Relaxed structures from a DFT study of one Sn atom on free-standing graphene with a divacancy rebuilt as three pentagons and three heptagons

They can include metastable forms and reference structures, such as a clean host or a free molecule. Learned potentials proposed many of the starting structures, and made any amorphous part.

A slab (C70Sn), relaxed in r2SCAN+rVV10:
71
Lattice="14.7285 0 0 -7.3642 12.7552 0 0 0 14" pbc="T T F"
C 1.492 0.018 5.929
C 0.034 0.063 5.932
C 3.75 0.705 5.923
C 6.21 0.714 5.918
C 8.703 0.716 5.915
C 11.247 0.728 5.918
C 2.436 1.219 5.925
C -0.735 1.303 5.93
C 4.966 1.412 5.921
C 7.443 1.419 5.916
C 9.948 1.425 5.915
C 12.479 1.502 5.928
C -0.167 2.721 5.926
C 2.366 2.662 5.928
C 4.907 2.811 5.925
C 7.389 2.837 5.918
C 9.847 2.851 5.916
C 12.255 2.9 5.924
C 1.119 3.383 5.928
C 3.616 3.435 5.929
C 6.14 3.53 5.924
C -1.269 3.603 5.924
C 8.608 3.557 5.917
C 11.034 3.598 5.919
C 1.163 4.851 5.93
C 3.626 4.866 5.935
C 6.124 4.945 5.931
C -1.264 5.009 5.922
C 8.586 4.983 5.919
C 11.015 5.026 5.918
C 2.397 5.576 5.935
C 4.865 5.602 5.94
C -2.49 5.738 5.919
C -0.024 5.658 5.926
C 7.352 5.676 5.926
C 9.787 5.74 5.917
C 2.415 7.016 5.94
C -0.017 7.085 5.924
C 7.343 7.101 5.936
C -2.497 7.158 5.917
C 9.768 7.182 5.919
C -1.241 7.82 5.918
C 1.216 7.778 5.93
C -3.735 7.897 5.916
C 8.534 7.909 5.929
C -1.228 9.236 5.916
C 1.236 9.207 5.926
C -3.744 9.33 5.914
C 8.509 9.372 5.93
C 0.018 9.93 5.918
C 2.474 9.913 5.935
C -2.459 9.956 5.915
C -4.997 10.106 5.918
C 0.073 11.349 5.916
C 2.578 11.347 5.929
C -2.405 11.357 5.917
C -4.943 11.561 5.928
C -3.62 12.066 5.923
C -1.159 12.055 5.916
C 1.332 12.052 5.918
C 3.857 12.057 5.93
C 4.87 7.021 5.955
C 3.641 7.73 5.954
C 6.099 7.736 5.96
C 6.09 9.149 5.987
C 3.646 9.152 5.96
C 4.874 9.851 5.987
C 7.21 10.049 5.958
C 5.093 11.271 5.958
C 6.627 11.482 5.977
Sn 6.118 10.601 8.086

A slab (C70Sn), relaxed in r2SCAN+rVV10:
71
Lattice="14.7285 0 0 -7.3642 12.7552 0 0 0 14" pbc="T T F"
C 14.702 0.001 5.872
C 6.184 0.707 6.05
C -2.523 7.15 6.044
C -0.039 7.082 6.041
C -1.264 7.814 6.034
C 1.192 7.776 6.043
C -3.76 7.886 6.044
C -1.25 9.227 6.025
C 1.214 9.203 6.037
C -3.77 9.321 6.034
C -2.485 9.949 6.026
C -0.004 9.922 6.027
C 2.455 9.911 6.047
C -5.019 10.091 6.042
C -2.426 11.347 6.031
C 0.051 11.344 6.031
C 2.555 11.338 6.045
C -4.947 11.53 6.048
C -1.181 12.049 6.034
C 1.307 12.047 6.04
C -3.643 12.055 6.041
C 1.46 0 6.087
C 3.722 0.701 6.053
C 8.671 0.709 6.053
C 11.211 0.721 6.061
C 2.418 1.226 6.062
C 13.961 1.286 6.097
C 4.938 1.408 6.058
C 7.415 1.412 6.06
C 9.919 1.418 6.064
C 12.421 1.503 6.074
C -0.185 2.729 6.069
C 2.346 2.664 6.06
C 4.88 2.807 6.07
C 7.361 2.834 6.075
C 9.82 2.845 6.076
C 12.223 2.895 6.077
C 1.096 3.385 6.059
C 3.595 3.435 6.067
C 6.114 3.529 6.079
C -1.292 3.596 6.071
C 8.578 3.553 6.08
C 11.002 3.595 6.079
C 1.14 4.853 6.056
C 3.605 4.87 6.07
C 6.1 4.942 6.085
C -1.287 5.003 6.062
C 8.557 4.98 6.082
C 10.987 5.024 6.072
C 2.377 5.579 6.06
C 4.841 5.606 6.08
C -2.518 5.731 6.06
C -0.047 5.652 6.052
C 7.325 5.674 6.085
C 9.761 5.738 6.073
C 2.397 7.017 6.057
C 4.847 7.025 6.08
C 7.318 7.104 6.081
C 9.741 7.177 6.061
C 3.623 7.732 6.068
C 6.077 7.753 6.083
C 8.504 7.904 6.067
C 3.638 9.161 6.064
C 6.072 9.16 6.079
C 8.461 9.37 6.058
C 4.859 9.861 6.072
C 7.179 10.027 6.072
C 5.056 11.253 6.067
C 6.596 11.469 6.095
C 3.846 12.035 6.054
Sn 7.346 12.749 8.128
